Relaxed structures from a DFT study of one Na atom on free-standing monolayer 1H-TaS2 with one Ta vacancy

They can include metastable forms and reference structures, such as a clean host or a free molecule. Learned potentials proposed many of the starting structures, and made any amorphous part.

A slab (NaS32Ta15), relaxed in rev-vdW-DF2:
48
Lattice="13.3021 0 0 -6.6511 11.52 0 0 0 17" pbc="T T F"
S 9.994 1.923 5.939
S -1.636 4.928 5.906
S 1.707 4.893 5.913
S 3.4 1.913 5.983
S 6.72 1.954 6.011
S 5.063 4.852 6.031
S 8.352 4.855 5.955
S -3.278 7.721 6.016
S 0.028 7.722 5.978
S 3.393 7.7 6.041
S -1.645 10.547 5.999
S 4.931 10.519 5.961
S 1.658 10.581 6.026
S 6.69 7.743 6.075
S 0.038 1.916 6.235
S -5.193 10.679 6.752
Ta 11.515 3.082 7.438
Ta 8.36 3 7.544
Ta 1.855 3.073 7.47
Ta 0.04 5.8 7.532
Ta 3.414 11.473 7.474
Ta 6.653 0.04 7.558
Ta 3.585 0.072 7.644
Ta 5.061 2.914 7.571
Ta 6.766 5.744 7.596
Ta -3.299 5.771 7.568
Ta 3.356 5.763 7.566
Ta -1.611 8.64 7.594
Ta 1.655 8.611 7.558
Ta 4.986 8.707 7.628
Ta 8.405 8.423 7.679
S 0.003 1.676 8.343
S -4.987 10.596 8.864
S 10.059 1.93 9.058
S 3.348 1.983 9.144
S 6.743 1.955 9.119
S -1.593 4.818 9.117
S 1.664 4.814 9.13
S 5.041 4.838 9.126
S 0.056 7.678 9.148
S 3.343 7.666 9.131
S 1.697 10.585 9.077
S 8.38 4.81 9.189
S -3.207 7.643 9.22
S 6.661 7.694 9.208
S 4.926 10.51 9.222
S -1.566 10.55 9.209
Na 3.254 11.514 11.094

A slab (NaS32Ta15), relaxed in rev-vdW-DF2:
48
Lattice="13.3021 0 0 -6.6511 11.52 0 0 0 17" pbc="T T F"
S -3.242 7.611 6.025
S 6.612 7.669 6.033
S -1.605 10.528 6.023
S 4.869 10.489 6.035
S 3.261 1.978 6.124
S 6.696 1.956 6.139
S 5.003 4.813 6.131
S 8.336 4.781 6.083
S 0.01 7.639 6.107
S 3.297 7.634 6.109
S 1.669 10.587 6.137
S 10.039 1.923 6.216
S -1.637 4.77 6.184
S 1.6 4.768 6.152
S -5.067 10.592 6.428
S -0.091 1.502 7.24
Ta 3.567 0.06 7.584
Ta 8.369 8.392 7.55
Ta -1.649 8.63 7.644
Ta 4.936 8.708 7.59
Ta 6.631 0.021 7.664
Ta 4.997 2.885 7.685
Ta 8.333 2.963 7.72
Ta 3.313 5.738 7.677
Ta 6.723 5.74 7.656
Ta 9.941 5.749 7.697
Ta -0.011 5.771 7.743
Ta 1.619 8.624 7.664
Ta 3.359 11.458 7.712
Ta 1.789 3.055 7.835
Ta 11.451 3.057 7.893
S -5.141 10.63 8.551
S 6.669 1.932 9.238
S 5.022 4.836 9.222
S -3.321 7.715 9.232
S 3.338 7.684 9.189
S 6.647 7.745 9.172
S -1.667 10.539 9.239
S 1.62 10.572 9.217
S 3.355 1.883 9.297
S 0.003 2.068 9.276
S 8.297 4.835 9.305
S -0.006 7.723 9.26
S 4.803 10.449 9.342
S 9.941 1.874 9.359
S -1.7 4.946 9.384
S 1.688 4.902 9.365
Na 6.632 11.31 10.977

A slab (NaS32Ta15), relaxed in rev-vdW-DF2:
48
Lattice="13.3021 0 0 -6.6511 11.52 0 0 0 17" pbc="T T F"
S 3.316 1.979 6.244
S -3.204 7.57 6.16
S 6.581 7.666 6.19
S -4.893 10.514 6.219
S -1.55 10.546 6.182
S 6.695 1.938 6.344
S -1.63 4.789 6.314
S 1.645 4.822 6.293
S 5.009 4.819 6.324
S 8.326 4.764 6.253
S 0.047 7.66 6.29
S 3.321 7.661 6.339
S 4.87 10.512 6.269
S 10.007 1.885 6.396
S 1.692 10.593 6.376
S -0.034 1.695 7.01
Ta 8.371 8.411 7.595
Ta 3.513 0.023 7.663
Ta 6.732 5.736 7.843
Ta 9.946 5.723 7.845
Ta -1.643 8.641 7.786
Ta 4.959 8.741 7.827
Ta 6.625 0.002 7.877
Ta 4.999 2.892 7.873
Ta 8.325 2.96 7.912
Ta 1.814 3.062 7.925
Ta 3.326 5.749 7.883
Ta 0 5.774 7.894
Ta 1.634 8.636 7.889
Ta 11.449 3.037 7.979
Ta 3.382 11.446 7.99
S -5.459 10.707 8.236
S -0.004 1.88 9.131
S -3.333 7.71 9.34
S 6.712 7.765 9.327
S 3.315 1.829 9.402
S 6.657 1.929 9.438
S 5.033 4.834 9.419
S -0.032 7.71 9.43
S 3.351 7.686 9.41
S -1.738 10.535 9.396
S 9.956 1.914 9.536
S 8.31 4.837 9.484
S -1.679 4.906 9.509
S 1.667 4.86 9.514
S 1.603 10.572 9.457
S 4.847 10.484 9.593
Na -4.078 9.845 10.84

A slab (NaS32Ta15), relaxed in rev-vdW-DF2:
48
Lattice="13.3021 0 0 -6.6511 11.52 0 0 0 17" pbc="T T F"
S 3.411 1.838 6.245
S 9.964 1.835 6.181
S 0.045 1.981 6.229
S -1.661 4.915 6.159
S 1.731 4.868 6.179
S 6.714 1.889 6.321
S 5.064 4.792 6.345
S 8.327 4.792 6.255
S -3.284 7.675 6.319
S 0.041 7.687 6.284
S -1.619 10.495 6.298
S 1.673 10.529 6.328
S 4.921 10.451 6.271
S 3.4 7.659 6.38
S 6.677 7.691 6.406
S -5.18 10.609 7.041
Ta 11.501 3 7.6
Ta 1.823 2.989 7.656
Ta 8.37 2.923 7.84
Ta 0.038 5.746 7.787
Ta 9.978 5.706 7.848
Ta 3.423 11.412 7.809
Ta 5.043 2.836 7.873
Ta 3.352 5.697 7.87
Ta 6.763 5.692 7.914
Ta -1.614 8.593 7.897
Ta 1.663 8.583 7.886
Ta -3.052 11.513 7.935
Ta 0.026 11.486 7.882
Ta 8.404 8.361 7.99
Ta 4.992 8.682 8
S -0.063 1.413 8.253
S -4.981 10.537 9.157
S 10.112 1.887 9.324
S -1.601 4.734 9.347
S 3.278 1.921 9.405
S 6.741 1.903 9.42
S 1.637 4.71 9.389
S 5.034 4.764 9.432
S 0.049 7.595 9.436
S 1.726 10.543 9.409
S 8.384 4.738 9.482
S -3.2 7.57 9.517
S 3.333 7.584 9.451
S 6.672 7.625 9.541
S -1.563 10.496 9.519
S 4.897 10.441 9.577
Na -0.1 3.03 10.841

A slab (NaS32Ta15), relaxed in rev-vdW-DF2:
48
Lattice="13.3021 0 0 -6.6511 11.52 0 0 0 17" pbc="T T F"
S 4.832 10.468 5.935
S 6.63 1.929 6.142
S 4.969 4.774 6.128
S 8.329 4.793 6.127
S -3.315 7.625 6.112
S 3.297 7.606 6.078
S 6.662 7.673 6.088
S -4.927 10.5 6.074
S -1.686 10.583 6.137
S 1.623 10.575 6.098
S 10.011 1.935 6.208
S 1.665 4.731 6.192
S -1.679 4.756 6.188
S -0.01 7.652 6.182
S -0.012 1.817 6.342
S 3.249 1.899 6.272
Ta -4.942 8.739 7.613
Ta 4.951 8.738 7.563
Ta 4.984 2.897 7.738
Ta 8.282 2.901 7.711
Ta 0.007 5.685 7.733
Ta 6.64 5.748 7.662
Ta -3.32 5.768 7.708
Ta 3.321 5.761 7.693
Ta -1.721 8.671 7.684
Ta 1.732 8.67 7.652
Ta 3.403 11.431 7.652
Ta -0.007 11.507 7.667
Ta -1.542 2.867 7.792
Ta 1.546 2.873 7.845
Ta -3.395 11.425 7.766
S 6.639 7.746 9.142
S 9.978 1.887 9.247
S -3.344 7.688 9.239
S 0.014 7.709 9.194
S 3.369 7.706 9.203
S 4.932 10.533 9.234
S 1.662 10.58 9.212
S 3.317 1.899 9.32
S 6.655 1.899 9.271
S 4.994 4.829 9.272
S 8.302 4.823 9.264
S -1.698 4.872 9.3
S 1.707 4.89 9.315
S -1.609 10.567 9.26
S -4.823 10.47 9.396
S -0.01 2.305 9.635
Na -0.002 0.025 11.065

A slab (NaS32Ta15), relaxed in rev-vdW-DF2:
48
Lattice="13.3021 0 0 -6.6511 11.52 0 0 0 17" pbc="T T F"
S -0.001 2.124 6.824
S -4.814 10.459 6.814
S 4.811 10.459 6.822
S 6.638 1.92 6.937
S -1.694 4.833 6.943
S 1.693 4.828 6.931
S 4.99 4.798 6.924
S 8.308 4.811 6.937
S -3.316 7.648 6.933
S 3.317 7.638 6.929
S -1.632 10.568 6.933
S 1.618 10.57 6.942
S 3.287 1.896 6.97
S 9.992 1.911 6.985
S 0.001 7.679 6.993
S 6.653 7.724 6.968
Na 0.002 -0.001 8.502
Ta -1.541 2.895 8.501
Ta 1.578 2.91 8.502
Ta 4.964 2.896 8.5
Ta 8.292 2.893 8.5
Ta 0.013 5.69 8.501
Ta -3.325 5.771 8.5
Ta 3.333 5.755 8.5
Ta 6.624 5.772 8.5
Ta -4.915 8.727 8.498
Ta -1.714 8.669 8.5
Ta 1.73 8.662 8.5
Ta 4.92 8.697 8.498
Ta -3.365 11.412 8.501
Ta 3.373 11.407 8.501
Ta -0.009 11.514 8.5
S 3.288 1.895 10.032
S 9.991 1.911 10.017
S 0 7.68 10.008
S 6.653 7.725 10.029
S 6.638 1.919 10.063
S -1.694 4.834 10.059
S 1.694 4.828 10.071
S 4.991 4.799 10.076
S 8.307 4.811 10.063
S -3.317 7.649 10.066
S 3.318 7.639 10.07
S -1.631 10.568 10.067
S 1.617 10.57 10.057
S -0.002 2.125 10.179
S -4.814 10.459 10.186
S 4.809 10.458 10.178

A slab (NaS32Ta15), relaxed in rev-vdW-DF2:
48
Lattice="13.3021 0 0 -6.6511 11.52 0 0 0 17" pbc="T T F"
S -3.261 7.628 5.9
S 6.596 7.663 5.949
S -1.585 10.528 5.899
S 6.691 1.923 6.002
S 0.019 1.989 6.013
S 3.311 1.977 5.95
S 1.7 4.795 6.019
S 5.01 4.786 6.025
S 8.333 4.763 6.004
S 3.346 7.646 6.016
S 0.037 7.657 6.036
S 4.934 10.504 6.005
S -4.972 10.551 6.046
S 10.044 1.881 6.136
S -1.677 4.789 6.063
S 1.665 10.577 6.061
Ta 3.489 0.077 7.404
Ta 8.329 8.462 7.405
Ta -1.673 8.644 7.514
Ta 6.616 0.021 7.564
Ta -1.485 2.872 7.632
Ta 1.576 2.902 7.595
Ta 5.021 2.856 7.571
Ta 8.315 2.878 7.594
Ta 0.03 5.709 7.591
Ta 6.686 5.743 7.571
Ta 3.323 5.761 7.579
Ta 9.941 5.782 7.566
Ta 1.722 8.639 7.589
Ta 4.925 8.703 7.588
Ta 3.422 11.369 7.631
S -5.42 10.811 8.091
S 3.298 1.86 9.089
S 10.017 1.896 9.144
S 5.018 4.782 9.132
S -1.695 4.858 9.132
S -3.342 7.745 9.086
S -0.019 7.692 9.095
S 6.687 7.734 9.087
S -1.725 10.541 9.085
S 1.597 10.558 9.13
S 6.662 1.908 9.157
S 1.712 4.818 9.158
S 8.329 4.796 9.156
S 3.336 7.63 9.157
S 0.038 2.179 9.376
S 4.786 10.4 9.369
Na 11.679 0.936 11.101

A slab (NaS32Ta15), relaxed in rev-vdW-DF2:
48
Lattice="13.3021 0 0 -6.6511 11.52 0 0 0 17" pbc="T T F"
S 0.014 2.189 6.798
S 4.761 10.414 6.797
S 6.689 1.923 6.922
S 3.309 1.959 6.921
S 1.7 4.843 6.935
S 5.015 4.784 6.944
S 8.331 4.763 6.924
S -1.703 4.863 6.944
S 3.305 7.624 6.933
S -3.292 7.672 6.895
S 6.609 7.673 6.921
S -1.639 10.534 6.896
S 1.589 10.564 6.943
S 10.054 1.876 6.984
S -0.003 7.682 6.973
S -5 10.567 7.41
Ta 6.609 0.033 8.501
Ta 3.569 0.142 8.5
Na 12.937 0.209 8.498
Ta 1.555 2.938 8.502
Ta 5.037 2.852 8.501
Ta 8.344 2.86 8.501
Ta -1.539 2.972 8.501
Ta 0.007 5.717 8.502
Ta 6.698 5.73 8.501
Ta 3.335 5.755 8.502
Ta 9.928 5.781 8.501
Ta 8.313 8.358 8.5
Ta -1.676 8.647 8.501
Ta 1.705 8.657 8.501
Ta 4.883 8.708 8.498
Ta 3.304 11.368 8.503
S -5.001 10.567 9.589
S 10.054 1.876 10.019
S -0.003 7.683 10.029
S 6.689 1.923 10.08
S 3.31 1.958 10.081
S 1.7 4.844 10.069
S 5.015 4.784 10.059
S 8.331 4.764 10.079
S -1.703 4.862 10.059
S 3.307 7.626 10.068
S -3.293 7.673 10.106
S 6.609 7.674 10.079
S -1.639 10.534 10.105
S 1.588 10.564 10.06
S 0.014 2.187 10.203
S 4.763 10.415 10.203

A slab (NaS32Ta15), relaxed in rev-vdW-DF2:
48
Lattice="13.3021 0 0 -6.6511 11.52 0 0 0 17" pbc="T T F"
Na 13.034 0.156 5.94
S 3.303 1.971 7.708
S -0.005 2.119 7.713
S -3.258 7.605 7.668
S 6.596 7.673 7.705
S -4.863 10.489 7.651
S -1.564 10.537 7.668
S 4.809 10.461 7.705
S 6.693 1.929 7.794
S 1.696 4.819 7.819
S 4.995 4.795 7.825
S 8.329 4.759 7.796
S 3.324 7.638 7.815
S 0.036 7.659 7.83
S 10.045 1.881 7.921
S -1.667 4.796 7.87
S 1.663 10.564 7.868
Ta 3.48 0.046 9.161
Ta 8.351 8.485 9.16
Ta -1.688 8.653 9.293
Ta 4.931 8.706 9.346
Ta 6.61 0.026 9.356
Ta 5.003 2.848 9.352
Ta 1.577 2.895 9.353
Ta 8.316 2.877 9.4
Ta 0.024 5.728 9.397
Ta 3.308 5.771 9.401
Ta 6.684 5.763 9.352
Ta 9.935 5.784 9.358
Ta 1.703 8.634 9.396
Ta -1.521 2.869 9.47
Ta 3.404 11.403 9.468
S -5.534 10.877 9.61
S 3.274 1.84 10.845
S 6.693 7.766 10.84
S 6.644 1.916 10.943
S 5.021 4.781 10.915
S 8.314 4.808 10.942
S -1.715 4.862 10.936
S -0.044 7.706 10.898
S -3.362 7.76 10.86
S -1.748 10.55 10.859
S 1.584 10.574 10.934
S 9.994 1.909 10.958
S 1.696 4.786 10.954
S 3.356 7.66 10.953
S 0.012 2.065 11.06
S 4.872 10.481 11.052

A slab (NaS32Ta15), relaxed in rev-vdW-DF2:
48
Lattice="13.3021 0 0 -6.6511 11.52 0 0 0 17" pbc="T T F"
Na 11.625 0.967 5.92
S 0.022 2.046 7.742
S 3.327 1.975 7.71
S -3.25 7.614 7.671
S 6.605 7.653 7.71
S -1.566 10.53 7.671
S 4.892 10.48 7.744
S 6.706 1.925 7.797
S 1.705 4.815 7.801
S 5.003 4.792 7.812
S 8.337 4.753 7.798
S 3.335 7.638 7.801
S 0.047 7.655 7.823
S -4.941 10.534 7.768
S -1.655 4.776 7.864
S 1.689 10.567 7.866
S 10.041 1.884 7.957
Ta 3.49 0.062 9.17
Ta 8.343 8.47 9.169
Ta 1.591 2.902 9.337
Ta -1.671 8.646 9.292
Ta 4.935 8.692 9.338
Ta 6.621 0.018 9.352
Ta 5.02 2.862 9.352
Ta 8.302 2.888 9.424
Ta 0.037 5.718 9.386
Ta 6.682 5.743 9.352
Ta 3.317 5.767 9.387
Ta 9.948 5.78 9.351
Ta 1.719 8.63 9.387
Ta -1.496 2.868 9.494
Ta 3.421 11.384 9.496
S -5.447 10.827 9.792
S 3.286 1.852 10.844
S 6.692 7.751 10.843
S 1.706 4.788 10.945
S 5.019 4.783 10.919
S 8.325 4.819 10.95
S -1.703 4.87 10.932
S -0.028 7.697 10.889
S 3.358 7.651 10.946
S -3.346 7.753 10.858
S -1.734 10.543 10.858
S 1.582 10.561 10.933
S 6.642 1.903 10.95
S 9.995 1.911 10.963
S 0.028 2.08 11.079
S 4.865 10.457 11.08

A slab (NaS32Ta15), relaxed in rev-vdW-DF2:
48
Lattice="13.3021 0 0 -6.6511 11.52 0 0 0 17" pbc="T T F"
Na -4.072 9.852 6.163
S 4.847 10.487 7.411
S 9.953 1.913 7.46
S 8.309 4.837 7.514
S -1.68 4.908 7.487
S 1.668 4.862 7.482
S 1.602 10.572 7.544
S 3.317 1.829 7.594
S 6.657 1.929 7.562
S 5.033 4.833 7.58
S -0.032 7.711 7.57
S 3.352 7.688 7.591
S -1.736 10.535 7.604
S -3.333 7.709 7.656
S 6.709 7.765 7.672
S -0.003 1.886 7.851
S -5.456 10.708 8.757
Ta 11.449 3.036 9.012
Ta 3.38 11.446 9.009
Ta 6.625 0.003 9.124
Ta 4.999 2.892 9.126
Ta 8.325 2.96 9.086
Ta 1.813 3.062 9.068
Ta 3.325 5.748 9.116
Ta -0.001 5.773 9.103
Ta 1.634 8.636 9.113
Ta 6.731 5.736 9.156
Ta 9.945 5.723 9.152
Ta -1.644 8.641 9.213
Ta 4.958 8.74 9.177
Ta 3.514 0.024 9.335
Ta 8.37 8.411 9.4
S -0.038 1.687 9.97
S 10.008 1.887 10.6
S 1.692 10.593 10.625
S 6.695 1.939 10.656
S -1.63 4.787 10.681
S 1.643 4.819 10.703
S 5.008 4.819 10.675
S 8.326 4.763 10.745
S 0.045 7.659 10.709
S 3.319 7.659 10.662
S 4.87 10.508 10.734
S 3.313 1.979 10.752
S -3.206 7.57 10.837
S 6.583 7.665 10.81
S -4.896 10.515 10.776
S -1.551 10.545 10.817

A slab (NaS32Ta15), relaxed in rev-vdW-DF2:
48
Lattice="13.3021 0 0 -6.6511 11.52 0 0 0 17" pbc="T T F"
S 8.366 4.827 5.937
S -3.221 7.661 5.908
S 6.652 7.715 5.94
S -1.579 10.56 5.907
S 10.036 1.936 6.029
S 3.351 1.99 5.962
S 6.727 1.972 6.002
S -1.612 4.848 5.984
S 1.658 4.844 5.975
S 5.042 4.856 6.002
S 0.044 7.695 5.967
S 3.351 7.683 6.029
S 4.938 10.543 5.977
S 1.696 10.616 6.037
S -5.008 10.612 6.274
S -0.001 1.733 6.655
Ta 3.579 0.081 7.472
Ta 6.645 0.051 7.545
Ta 5.05 2.922 7.548
Ta 6.764 5.756 7.538
Ta 8.405 8.438 7.458
Ta 1.63 8.645 7.543
Ta -1.616 8.66 7.526
Ta 4.993 8.735 7.517
Ta 8.353 3.003 7.568
Ta 1.847 3.076 7.605
Ta 11.488 3.082 7.628
Ta -3.307 5.784 7.552
Ta 0.021 5.812 7.575
Ta 3.351 5.75 7.555
Ta 3.394 11.502 7.576
S -5.192 10.688 8.388
S 0.013 1.883 8.777
S 3.378 1.928 9.125
S 6.708 1.964 9.109
S 5.053 4.858 9.1
S -3.276 7.729 9.114
S 0.024 7.73 9.139
S 3.359 7.688 9.086
S 6.688 7.75 9.072
S -1.651 10.567 9.122
S 1.644 10.608 9.101
S 9.993 1.932 9.167
S -1.638 4.915 9.193
S 1.682 4.881 9.191
S 8.35 4.855 9.171
S 4.902 10.535 9.227
Na 3.211 9.556 11.093

A slab (NaS32Ta15), relaxed in rev-vdW-DF2:
48
Lattice="13.3021 0 0 -6.6511 11.52 0 0 0 17" pbc="T T F"
S 0.031 2.06 5.923
S 4.868 10.438 5.92
S 9.998 1.892 6.038
S 6.645 1.884 6.051
S 1.709 4.769 6.056
S 5.022 4.765 6.082
S 8.328 4.8 6.051
S -1.699 4.852 6.069
S 3.361 7.632 6.056
S -3.341 7.733 6.141
S -0.024 7.678 6.112
S -1.73 10.524 6.141
S 1.586 10.542 6.068
S 3.289 1.834 6.157
S 6.694 7.731 6.156
S -5.439 10.804 7.194
Ta -1.493 2.848 7.505
Ta 3.425 11.365 7.505
Ta 5.023 2.845 7.649
Ta 8.304 2.87 7.577
Ta 0.041 5.7 7.615
Ta 3.32 5.748 7.614
Ta 6.686 5.724 7.649
Ta 9.951 5.761 7.649
Ta 1.721 8.612 7.614
Ta -0.027 11.518 7.649
Ta 1.596 2.884 7.665
Ta -1.668 8.628 7.709
Ta 4.939 8.673 7.663
Ta 3.493 0.043 7.828
Ta 8.347 8.45 7.828
S 10.045 1.865 9.043
S -1.651 4.757 9.136
S 1.693 10.549 9.136
S 6.709 1.906 9.203
S 8.341 4.734 9.204
S 1.709 4.796 9.201
S 5.007 4.774 9.19
S 0.049 7.636 9.178
S 3.339 7.62 9.2
S -4.943 10.518 9.223
S 0.026 2.026 9.258
S 3.331 1.955 9.29
S -3.247 7.596 9.329
S 6.609 7.635 9.289
S -1.564 10.512 9.329
S 4.897 10.462 9.256
Na 11.627 0.951 11.08

A slab (NaS32Ta15), relaxed in rev-vdW-DF2:
48
Lattice="13.3021 0 0 -6.6511 11.52 0 0 0 17" pbc="T T F"
Na 6.641 11.206 5.939
S 3.351 1.879 7.706
S 9.932 1.873 7.705
S -0.014 2.063 7.655
S -1.702 4.903 7.665
S 1.683 4.897 7.662
S -4.826 10.455 7.705
S 4.804 10.452 7.705
S 6.645 1.93 7.82
S 5.002 4.835 7.781
S 8.266 4.841 7.785
S -0.01 7.726 7.833
S -1.631 10.581 7.812
S 1.618 10.583 7.822
S -3.339 7.677 7.861
S 3.321 7.677 7.862
S 6.641 7.762 7.915
Ta 1.771 2.987 9.158
Ta 11.503 2.996 9.155
Ta 4.962 2.918 9.345
Ta 8.33 2.923 9.343
Ta -0.001 5.724 9.289
Ta -3.362 11.43 9.342
Ta 3.318 5.71 9.351
Ta 9.956 5.703 9.35
Ta 6.625 5.765 9.394
Ta -1.703 8.675 9.391
Ta 1.68 8.676 9.396
Ta 3.36 11.43 9.354
Ta -0.015 11.507 9.398
Ta -4.94 8.766 9.467
Ta 4.916 8.757 9.464
S -0.017 1.301 9.62
S 3.224 1.913 10.831
S 10.055 1.918 10.839
S 6.645 1.961 10.907
S -1.623 4.738 10.853
S 1.605 4.733 10.858
S 4.967 4.797 10.944
S 8.302 4.805 10.939
S -3.308 7.6 10.932
S -0.013 7.633 10.89
S 3.288 7.602 10.936
S 1.643 10.597 10.95
S 6.64 7.701 10.956
S -1.667 10.593 10.951
S -4.87 10.496 11.053
S 4.843 10.493 11.061

A slab (S32Ta15), relaxed in rev-vdW-DF2:
47
Lattice="13.3021 0 0 -6.6511 11.52 0 0 0 17" pbc="T T F"
S 3.32 1.977 6.805
S -3.256 7.616 6.776
S 6.599 7.656 6.811
S -1.57 10.53 6.773
S 6.706 1.929 6.891
S 0.002 2.016 6.874
S 8.333 4.748 6.893
S 1.704 4.809 6.908
S 5.003 4.792 6.919
S 3.338 7.639 6.91
S 0.047 7.653 6.928
S -4.959 10.541 6.889
S 4.906 10.507 6.876
S 10.048 1.877 7.043
S -1.655 4.775 6.967
S 1.689 10.565 6.967
Ta 3.486 0.07 8.265
Ta 8.332 8.466 8.272
Ta 6.623 0.027 8.447
Ta 1.578 2.888 8.432
Ta 5.015 2.852 8.45
Ta 9.939 5.771 8.448
Ta -1.677 8.648 8.39
Ta 4.937 8.709 8.436
Ta 8.337 2.866 8.507
Ta 0.026 5.712 8.488
Ta 3.313 5.767 8.498
Ta 6.688 5.75 8.452
Ta 1.718 8.64 8.488
Ta -1.496 2.841 8.589
Ta 3.442 11.394 8.59
S -5.433 10.819 8.926
S 3.285 1.851 9.945
S 6.69 7.749 9.95
S 6.648 1.908 10.046
S 1.699 4.785 10.047
S 5.025 4.777 10.019
S 8.323 4.808 10.047
S -1.71 4.866 10.032
S -3.346 7.748 9.955
S -0.03 7.697 9.988
S 3.356 7.654 10.049
S -1.735 10.545 9.952
S 1.581 10.567 10.032
S 9.995 1.91 10.083
S 0.015 2.118 10.226
S 4.826 10.451 10.227
